Relaxed structures from a DFT study of Fe on Si's site at the Frank partial of interstitial type in Si (Fd-3m)

They can include metastable forms and reference structures, such as a clean host or a free molecule. Learned potentials proposed many of the starting structures, and made any amorphous part.

The defect in the dipole's cell (FeSi623, charge +2, net moment 2 μB), relaxed in r2SCAN:
624
Lattice="20.0514 -20.3168 -0.0005 20.2121 20.3168 -0.0013 0 0 15.3992" pbc="T T T"
Si 25.361 -12.393 0.019
Si 25.378 -10.047 0.048
Si 18.659 -9.751 0.023
Si 14.128 -9.144 0.017
Si 20.91 -9.002 0.036
Si 14.145 -6.757 0.048
Si 29.95 4.332 0.029
Si 29.968 6.679 0.003
Si 25.573 6.789 0.031
Si 18.804 9.013 0.03
Si 25.587 9.183 -0.001
Si 21.052 9.765 0.011
Si 14.327 10.037 0.049
Si 14.338 12.38 0.014
Si 27.665 -9.524 0.083
Si 27.662 -7.138 0.088
Si 20.942 -6.649 0.067
Si 29.926 -6.558 0.088
Si 23.225 -5.96 0.077
Si 16.382 -5.89 0.066
Si 29.963 -4.156 0.105
Si 23.286 -3.581 0.103
Si 16.397 -3.512 0.11
Si 25.587 -2.876 0.108
Si 11.806 -2.812 0.12
Si 18.679 -2.735 0.111
Si 21.06 2.748 0.105
Si 27.956 2.875 0.1
Si 23.34 3.527 0.091
Si 16.463 3.596 0.125
Si 23.342 5.909 0.052
Si 16.503 5.972 0.087
Si 9.777 6.551 0.123
Si 18.783 6.662 0.065
Si 12.045 7.128 0.106
Si 12.039 9.511 0.084
Si 25.694 -0.452 0.16
Si 18.738 -0.365 0.17
Si 28.022 0.338 0.224
Si 21.021 0.376 0.156
Si 14.174 2.889 0.157
Si 9.758 4.153 0.173
Si 14.184 0.47 0.269
Si 11.918 -0.297 0.424
Si 31.519 1.583 1.385
Si 8.283 -1.34 1.473
Si 5.993 -1.138 1.603
Si 33.629 -1.083 1.57
Si 35.753 -1.938 1.732
Si 5.939 1.126 1.669
Si 33.748 1.183 1.683
Si 22.068 18.346 1.743
Si 19.738 -19.145 1.774
Si 6.381 -4.765 1.845
Si 8.501 -3.635 1.844
Si 3.827 1.956 1.751
Si 37.807 1.984 1.767
Si 22.127 16.004 1.839
Si 19.917 19.159 1.765
Si 24.113 -16.06 1.88
Si 17.563 -15.99 1.862
Si 19.758 -15.199 1.872
Si 26.441 -13.252 1.943
Si 13.111 -13.151 1.893
Si 19.759 -12.867 1.91
Si 15.288 -12.198 1.907
Si 21.994 -12.141 1.924
Si 15.291 -9.847 1.937
Si 10.811 -9.55 1.911
Si 10.861 -7.174 1.899
Si 33.337 -4.75 1.9
Si 35.626 -4.247 1.868
Si 31.221 3.81 1.906
Si 6.36 4.737 1.903
Si 33.346 4.85 1.863
Si 28.819 7.274 1.934
Si 22.201 9.026 1.939
Si 28.88 9.641 1.918
Si 24.428 9.888 1.922
Si 17.707 12.144 1.915
Si 24.432 12.245 1.887
Si 19.942 12.874 1.896
Si 13.256 13.241 1.937
Si 26.613 13.226 1.872
Si 19.934 15.205 1.858
Si 28.742 -10.445 2.013
Si 22.018 -9.804 1.958
Si 24.295 -9.178 1.975
Si 17.519 -9.001 1.951
Si 31 -7.497 2.005
Si 24.322 -6.813 2
Si 17.537 -6.642 1.985
Si 26.604 -6.196 2.015
Si 12.986 -6.021 1.977
Si 19.801 -5.871 1.995
Si 26.657 -3.787 2.033
Si 12.976 -3.588 2.036
Si 19.841 -3.509 2.027
Si 22.136 -2.781 2.03
Si 15.24 -2.734 2.042
Si 24.503 2.751 2.018
Si 19.901 3.524 2.027
Si 26.753 3.623 2.011
Si 19.927 5.888 1.992
Si 26.726 6.063 1.966
Si 13.112 6.197 2.034
Si 22.189 6.664 1.974
Si 15.395 6.814 2.009
Si 8.698 7.489 2.032
Si 15.415 9.176 1.976
Si 17.69 9.808 1.953
Si 10.959 10.436 2.008
Si 28.938 -3.138 2.062
Si 22.206 -0.406 2.062
Si 17.591 0.419 2.101
Si 24.504 0.35 2.074
Si 17.611 2.794 2.05
Si 10.793 3.148 2.132
Si 13.076 3.79 2.073
Si 15.319 -0.34 2.164
Si 28.884 -0.683 2.283
Si 10.873 0.711 2.425
Si 30.897 0.172 3.176
Si 8.813 -0.072 3.337
Si 32.512 -1.544 3.548
Si 5.015 -1.927 3.553
Si 7.136 1.592 3.591
Si 34.683 1.962 3.635
Si 20.742 -18.343 3.71
Si 2.855 -1.159 3.661
Si 36.784 -1.142 3.658
Si 2.829 1.156 3.683
Si 36.819 1.173 3.692
Si 18.879 18.349 3.681
Si 20.827 -15.999 3.794
Si 23.046 -15.263 3.809
Si 16.475 -15.216 3.792
Si 16.44 -12.893 3.829
Si 23.079 -12.947 3.847
Si 18.652 -12.091 3.839
Si 11.963 -10.211 3.833
Si 9.71 -6.529 3.815
Si 5.179 -4.217 3.763
Si 9.729 -4.139 3.795
Si 32.251 -3.846 3.796
Si 7.439 3.878 3.825
Si 29.965 4.219 3.836
Si 34.517 4.256 3.784
Si 29.986 6.602 3.832
Si 32.13 7.743 3.818
Si 27.734 10.275 3.842
Si 21.054 12.105 3.825
Si 27.783 12.636 3.811
Si 23.265 12.918 3.809
Si 16.614 12.951 3.834
Si 23.223 15.24 3.77
Si 16.64 15.268 3.796
Si 18.856 16.006 3.776
Si 25.361 -12.393 3.869
Si 25.377 -10.047 3.898
Si 18.658 -9.75 3.873
Si 27.665 -9.522 3.933
Si 14.127 -9.151 3.865
Si 20.907 -9.004 3.886
Si 27.661 -7.137 3.938
Si 14.145 -6.762 3.897
Si 20.935 -6.653 3.917
Si 29.927 -6.557 3.941
Si 23.216 -5.967 3.928
Si 16.382 -5.892 3.914
Si 27.916 2.844 3.944
Si 23.337 3.525 3.939
Si 23.34 5.908 3.903
Si 16.504 5.97 3.936
Si 18.784 6.661 3.915
Si 25.568 6.792 3.889
Si 18.805 9.012 3.88
Si 25.583 9.187 3.855
Si 12.039 9.514 3.931
Si 21.053 9.764 3.862
Si 14.326 10.04 3.898
Si 14.336 12.385 3.861
Si 29.941 -4.155 3.968
Si 23.267 -3.591 3.956
Si 16.399 -3.513 3.958
Si 25.557 -2.886 3.967
Si 11.806 -2.811 3.971
Si 18.681 -2.736 3.956
Si 18.748 -0.366 4.008
Si 21.036 0.375 3.986
Si 21.059 2.747 3.952
Si 14.174 2.888 4.005
Si 16.464 3.595 3.973
Si 9.757 4.153 4.023
Si 9.776 6.552 3.972
Si 12.044 7.13 3.954
Si 25.568 -0.462 4.059
Si 14.184 0.469 4.117
Si 27.831 0.315 4.162
Si 11.92 -0.298 4.272
Si 8.282 -1.34 5.325
Si 31.369 1.383 5.271
Si 5.992 -1.136 5.455
Si 33.701 -1.097 5.502
Si 5.934 1.127 5.527
Si 33.647 1.168 5.503
Si 19.725 -19.147 5.637
Si 35.808 -1.943 5.599
Si 3.819 1.954 5.614
Si 37.794 1.981 5.637
Si 22.046 18.348 5.591
Si 19.889 19.157 5.61
Si 24.111 -16.062 5.733
Si 17.557 -15.991 5.714
Si 19.752 -15.202 5.723
Si 13.087 -13.187 5.741
Si 10.863 -7.184 5.748
Si 6.38 -4.763 5.702
Si 33.322 -4.724 5.727
Si 35.619 -4.249 5.715
Si 8.501 -3.634 5.697
Si 31.196 3.672 5.72
Si 33.309 4.804 5.714
Si 24.431 12.247 5.741
Si 19.939 12.879 5.744
Si 26.612 13.227 5.734
Si 19.931 15.211 5.705
Si 22.124 16.007 5.688
Si 26.44 -13.254 5.794
Si 19.754 -12.87 5.761
Si 15.27 -12.221 5.756
Si 21.99 -12.145 5.775
Si 15.281 -9.864 5.787
Si 22.013 -9.809 5.809
Si 10.813 -9.564 5.757
Si 24.289 -9.185 5.825
Si 17.509 -9.012 5.801
Si 17.529 -6.651 5.835
Si 12.987 -6.026 5.826
Si 19.791 -5.88 5.845
Si 6.358 4.736 5.754
Si 19.927 5.886 5.842
Si 26.728 6.05 5.816
Si 22.188 6.663 5.826
Si 28.84 7.23 5.768
Si 22.201 9.026 5.791
Si 15.415 9.175 5.822
Si 28.89 9.609 5.76
Si 17.69 9.81 5.801
Si 24.426 9.889 5.777
Si 17.705 12.147 5.761
Si 13.251 13.258 5.775
Si 28.741 -10.448 5.862
Si 31 -7.503 5.853
Si 24.312 -6.822 5.851
Si 26.593 -6.209 5.866
Si 26.63 -3.802 5.888
Si 12.977 -3.592 5.885
Si 19.828 -3.517 5.879
Si 28.908 -3.161 5.926
Si 22.117 -2.789 5.883
Si 15.241 -2.736 5.891
Si 22.149 -0.413 5.929
Si 17.594 0.417 5.944
Si 24.485 2.746 5.874
Si 17.611 2.792 5.899
Si 19.9 3.522 5.876
Si 26.742 3.609 5.864
Si 13.077 3.79 5.921
Si 13.113 6.197 5.882
Si 15.396 6.813 5.857
Si 8.697 7.487 5.881
Si 10.96 10.432 5.857
Si 15.322 -0.342 6.01
Si 24.417 0.347 5.957
Si 10.795 3.148 5.981
Si 28.831 -0.72 6.169
Si 10.88 0.711 6.273
Si 8.823 -0.072 7.184
Si 30.838 0.1 7.152
Si 5.003 -1.92 7.401
Si 32.497 -1.574 7.429
Si 7.15 1.593 7.436
Si 2.84 -1.157 7.508
Si 36.786 -1.14 7.537
Si 2.805 1.157 7.544
Si 36.745 1.176 7.542
Si 34.584 1.944 7.478
Si 18.88 18.353 7.549
Si 20.711 -18.346 7.579
Si 20.817 -16.002 7.647
Si 16.459 -15.228 7.643
Si 5.172 -4.209 7.613
Si 9.732 -4.146 7.644
Si 34.498 4.242 7.635
Si 23.218 15.244 7.621
Si 16.638 15.266 7.641
Si 18.853 16.008 7.625
Si 23.039 -15.267 7.661
Si 23.073 -12.952 7.698
Si 16.428 -12.904 7.678
Si 25.356 -12.399 7.719
Si 18.641 -12.099 7.689
Si 11.961 -10.224 7.683
Si 25.371 -10.055 7.748
Si 18.65 -9.758 7.723
Si 14.122 -9.16 7.715
Si 20.899 -9.013 7.736
Si 14.143 -6.768 7.748
Si 9.713 -6.538 7.663
Si 32.245 -3.873 7.653
Si 7.441 3.88 7.674
Si 29.971 4.161 7.672
Si 29.997 6.558 7.677
Si 25.573 6.787 7.739
Si 32.125 7.727 7.669
Si 18.803 9.012 7.728
Si 25.587 9.18 7.704
Si 21.05 9.765 7.711
Si 14.326 10.041 7.74
Si 27.75 10.243 7.692
Si 21.05 12.107 7.673
Si 14.336 12.386 7.697
Si 27.792 12.613 7.661
Si 16.614 12.95 7.683
Si 23.26 12.921 7.659
Si 27.66 -9.533 7.783
Si 27.652 -7.151 7.788
Si 20.925 -6.662 7.767
Si 29.922 -6.579 7.79
Si 23.204 -5.979 7.779
Si 16.378 -5.897 7.765
Si 29.931 -4.184 7.816
Si 23.248 -3.603 7.808
Si 16.394 -3.518 7.809
Si 25.533 -2.903 7.822
Si 11.808 -2.814 7.82
Si 18.674 -2.74 7.81
Si 20.999 0.374 7.849
Si 21.05 2.746 7.805
Si 27.902 2.819 7.798
Si 23.329 3.528 7.793
Si 16.465 3.594 7.823
Si 23.34 5.909 7.755
Si 16.504 5.968 7.785
Si 9.777 6.552 7.821
Si 18.783 6.66 7.764
Si 12.046 7.128 7.803
Si 12.04 9.511 7.779
Si 25.519 -0.48 7.911
Si 18.724 -0.368 7.865
Si 14.175 2.888 7.855
Si 9.759 4.153 7.872
Si 27.776 0.282 8.022
Si 14.19 0.468 7.966
Si 11.924 -0.299 8.122
Si 8.285 -1.341 9.169
Si 31.275 1.326 9.237
Si 5.996 -1.135 9.299
Si 33.667 -1.08 9.382
Si 5.949 1.127 9.368
Si 33.569 1.179 9.39
Si 3.839 1.955 9.45
Si 22.047 18.351 9.446
Si 19.661 -19.144 9.5
Si 6.381 -4.762 9.543
Si 8.501 -3.634 9.543
Si 35.776 -1.947 9.466
Si 37.702 1.971 9.509
Si 22.119 16.009 9.539
Si 19.89 19.161 9.47
Si 24.113 -16.06 9.58
Si 17.534 -16 9.57
Si 19.736 -15.211 9.575
Si 26.441 -13.254 9.643
Si 13.079 -13.201 9.594
Si 19.742 -12.879 9.611
Si 15.263 -12.229 9.607
Si 21.979 -12.154 9.625
Si 15.277 -9.871 9.638
Si 10.814 -9.576 9.609
Si 10.863 -7.193 9.598
Si 33.336 -4.759 9.565
Si 35.622 -4.256 9.563
Si 31.187 3.638 9.585
Si 6.361 4.736 9.603
Si 33.298 4.788 9.571
Si 28.868 7.176 9.634
Si 22.2 9.026 9.639
Si 28.903 9.57 9.617
Si 17.689 9.808 9.65
Si 24.425 9.888 9.622
Si 17.704 12.145 9.61
Si 24.43 12.246 9.586
Si 19.937 12.879 9.594
Si 13.255 13.232 9.621
Si 26.61 13.229 9.571
Si 19.926 15.212 9.555
Si 28.741 -10.451 9.712
Si 22.003 -9.819 9.659
Si 24.279 -9.199 9.675
Si 17.505 -9.017 9.652
Si 31.001 -7.514 9.702
Si 24.297 -6.84 9.701
Si 17.526 -6.655 9.686
Si 26.576 -6.238 9.717
Si 12.986 -6.031 9.676
Si 19.788 -5.883 9.697
Si 26.601 -3.842 9.738
Si 12.977 -3.595 9.736
Si 19.824 -3.52 9.731
Si 22.112 -2.792 9.738
Si 15.239 -2.737 9.743
Si 24.481 2.744 9.723
Si 19.898 3.523 9.73
Si 26.741 3.607 9.713
Si 19.926 5.887 9.693
Si 26.732 6.042 9.665
Si 13.113 6.196 9.732
Si 22.187 6.663 9.676
Si 15.395 6.813 9.706
Si 8.697 7.486 9.731
Si 15.414 9.176 9.668
Si 10.96 10.424 9.706
Si 28.873 -3.229 9.767
Si 22.129 -0.415 9.78
Si 24.389 0.346 9.806
Si 17.589 0.417 9.805
Si 17.609 2.792 9.752
Si 10.795 3.148 9.831
Si 13.077 3.79 9.771
Si 15.318 -0.343 9.866
Si 28.764 -0.814 9.97
Si 10.88 0.711 10.122
Si 8.822 -0.074 11.032
Si 30.725 -0.082 11.034
Si 5.017 -1.925 11.246
Si 32.535 -1.669 11.324
Si 7.15 1.592 11.287
Si 20.743 -18.344 11.393
Si 2.858 -1.159 11.353
Si 36.77 -1.135 11.39
Si 2.83 1.155 11.371
Si 36.637 1.179 11.431
Si 34.434 1.933 11.413
Si 18.872 18.356 11.401
Si 20.823 -16.001 11.491
Si 23.043 -15.264 11.508
Si 16.44 -15.237 11.501
Si 16.418 -12.911 11.532
Si 23.076 -12.95 11.546
Si 18.634 -12.104 11.54
Si 11.962 -10.232 11.535
Si 9.711 -6.534 11.508
Si 5.176 -4.214 11.459
Si 9.731 -4.143 11.491
Si 32.27 -3.948 11.504
Si 7.442 3.879 11.524
Si 34.467 4.239 11.509
Si 32.127 7.713 11.529
Si 25.586 9.181 11.549
Si 27.741 10.259 11.52
Si 21.051 12.106 11.521
Si 27.787 12.625 11.497
Si 16.614 12.944 11.533
Si 23.262 12.919 11.507
Si 23.22 15.242 11.467
Si 16.638 15.26 11.49
Si 18.849 16.009 11.477
Si 25.358 -12.398 11.569
Si 25.373 -10.054 11.598
Si 18.648 -9.761 11.574
Si 27.661 -9.534 11.634
Si 14.122 -9.163 11.566
Si 20.898 -9.014 11.587
Si 27.657 -7.153 11.639
Si 14.143 -6.77 11.598
Si 20.927 -6.662 11.619
Si 29.927 -6.587 11.639
Si 23.206 -5.978 11.63
Si 16.378 -5.897 11.616
Si 27.905 2.797 11.633
Si 23.335 3.527 11.647
Si 30.011 4.06 11.58
Si 23.341 5.909 11.603
Si 16.503 5.972 11.635
Si 30.021 6.495 11.561
Si 18.782 6.661 11.615
Si 25.573 6.787 11.584
Si 18.803 9.013 11.578
Si 12.039 9.509 11.632
Si 21.051 9.764 11.56
Si 14.327 10.034 11.591
Si 14.337 12.377 11.551
Si 29.945 -4.197 11.663
Si 23.254 -3.603 11.66
Si 16.394 -3.517 11.661
Si 25.54 -2.902 11.67
Si 11.807 -2.812 11.669
Si 18.675 -2.739 11.662
Si 25.513 -0.481 11.734
Si 18.732 -0.367 11.723
Si 21.012 0.375 11.712
Si 21.055 2.747 11.658
Si 14.174 2.889 11.706
Si 16.463 3.596 11.674
Si 9.76 4.153 11.722
Si 9.777 6.551 11.671
Si 12.045 7.127 11.654
Si 27.762 0.284 11.831
Si 14.185 0.469 11.819
Si 11.921 -0.298 11.973
Si 8.287 -1.342 13.02
Si 5.997 -1.137 13.149
Fe 31.398 -0.482 13.223
Si 5.944 1.126 13.217
Si 19.725 -19.147 13.308
Si 35.831 -1.977 13.335
Si 33.711 -1.148 13.287
Si 33.424 1.12 13.34
Si 3.832 1.955 13.297
Si 37.789 1.98 13.293
Si 22.062 18.346 13.287
Si 19.91 19.158 13.31
Si 24.113 -16.061 13.429
Si 17.556 -15.994 13.41
Si 19.752 -15.201 13.419
Si 10.862 -7.182 13.443
Si 6.381 -4.765 13.393
Si 33.335 -4.781 13.442
Si 35.623 -4.279 13.421
Si 8.501 -3.636 13.392
Si 28.843 7.232 13.447
Si 28.89 9.611 13.442
Si 24.431 12.246 13.435
Si 19.94 12.876 13.442
Si 26.612 13.226 13.418
Si 19.93 15.208 13.402
Si 22.124 16.005 13.387
Si 26.441 -13.255 13.493
Si 13.081 -13.182 13.463
Si 19.755 -12.869 13.458
Si 15.267 -12.22 13.464
Si 21.991 -12.141 13.473
Si 15.281 -9.863 13.49
Si 22.018 -9.804 13.508
Si 10.813 -9.561 13.451
Si 24.296 -9.177 13.524
Si 17.509 -9.012 13.502
Si 24.327 -6.81 13.549
Si 17.53 -6.65 13.537
Si 12.986 -6.025 13.524
Si 19.794 -5.878 13.547
Si 6.361 4.735 13.453
Si 33.295 4.809 13.451
Si 19.926 5.888 13.542
Si 26.734 6.049 13.509
Si 22.188 6.664 13.524
Si 22.2 9.026 13.488
Si 15.414 9.178 13.522
Si 17.689 9.808 13.501
Si 24.426 9.888 13.471
Si 17.706 12.145 13.462
Si 13.257 13.216 13.48
Si 28.741 -10.451 13.563
Si 30.999 -7.512 13.559
Si 26.613 -6.191 13.563
Si 26.681 -3.776 13.578
Si 12.976 -3.591 13.584
Si 19.832 -3.515 13.582
Si 28.979 -3.111 13.59
Si 22.123 -2.787 13.589
Si 15.239 -2.735 13.592
Si 22.168 -0.41 13.639
Si 24.503 2.746 13.573
Si 17.609 2.794 13.601
Si 19.899 3.524 13.579
Si 26.765 3.608 13.559
Si 31.191 3.657 13.572
Si 13.076 3.79 13.622
Si 13.112 6.197 13.584
Si 15.395 6.815 13.558
Si 8.697 7.485 13.581
Si 10.959 10.425 13.559
Si 29.103 -0.604 13.654
Si 15.318 -0.341 13.716
Si 24.448 0.347 13.666
Si 17.589 0.419 13.655
Si 10.794 3.148 13.681
Si 10.876 0.711 13.973
Si 31.281 1.428 14.366
Si 8.818 -0.074 14.884
Si 5.016 -1.925 15.096
Si 32.29 -1.605 15.12
Si 7.145 1.592 15.137
Si 34.679 1.911 15.145
Si 20.738 -18.341 15.242
Si 2.856 -1.159 15.203
Si 36.83 -1.146 15.246
Si 2.825 1.156 15.222
Si 36.829 1.167 15.219
Si 18.915 18.338 15.244
Si 20.826 -15.998 15.339
Si 16.47 -15.227 15.342
Si 5.177 -4.215 15.308
Si 9.73 -4.142 15.341
Si 34.52 4.217 15.331
Si 27.788 12.624 15.349
Si 23.221 15.24 15.318
Si 18.86 15.997 15.327
Si 23.046 -15.262 15.357
Si 16.438 -12.901 15.378
Si 23.079 -12.947 15.395
Si 18.651 -12.094 15.387
Si 11.963 -10.192 15.386
Si 9.712 -6.533 15.359
Si 32.293 -3.903 15.362
Si 7.441 3.878 15.374
Si 32.128 7.769 15.381
Si 27.743 10.258 15.372
Si 21.052 12.106 15.372
Si 16.616 12.943 15.387
Si 23.264 12.918 15.357
Si 16.643 15.258 15.353
